Relaxed structures from a DFT study of a free-standing 0.87 nm diameter [100] nanowire of Al (Fm-3m); 15 atoms per repeat

They can include metastable forms, forms that only their symmetry keeps from distorting, and reference structures, such as a clean host or a free molecule. Many lattices were held, and may come from another functional.

A wire (15 Al atoms), relaxed in PBEsol:
15
Lattice="3.9884 0 0 0 19.5 0 0 -9.75 16.8875" pbc="T F F"
Al 1.994 5.185 4.289
Al 0 3.628 5.566
Al 0 6.706 5.587
Al 1.994 2.285 6.937
Al 1.994 5.118 7.032
Al 1.994 7.893 7.052
Al 0 1.117 8.444
Al 0 3.793 8.444
Al 0 6.589 8.444
Al 1.994 7.893 9.836
Al 1.994 5.118 9.855
Al 1.994 2.285 9.951
Al 0 3.628 11.322
Al 0 6.706 11.301
Al 1.994 5.185 12.599

A wire (15 Al atoms), relaxed in r2SCAN:
15
Lattice="3.9884 0 0 0 19.5 0 0 -9.75 16.8875" pbc="T F F"
Al 1.994 5.185 4.358
Al 0 3.702 5.645
Al 0 6.641 5.658
Al 1.994 2.345 6.988
Al 1.994 5.113 7.074
Al 1.994 7.837 7.062
Al 0 1.135 8.444
Al 0 3.799 8.444
Al 0 6.545 8.444
Al 1.994 5.113 9.813
Al 1.994 7.837 9.826
Al 1.994 2.345 9.9
Al 0 3.701 11.242
Al 0 6.641 11.23
Al 1.994 5.185 12.53
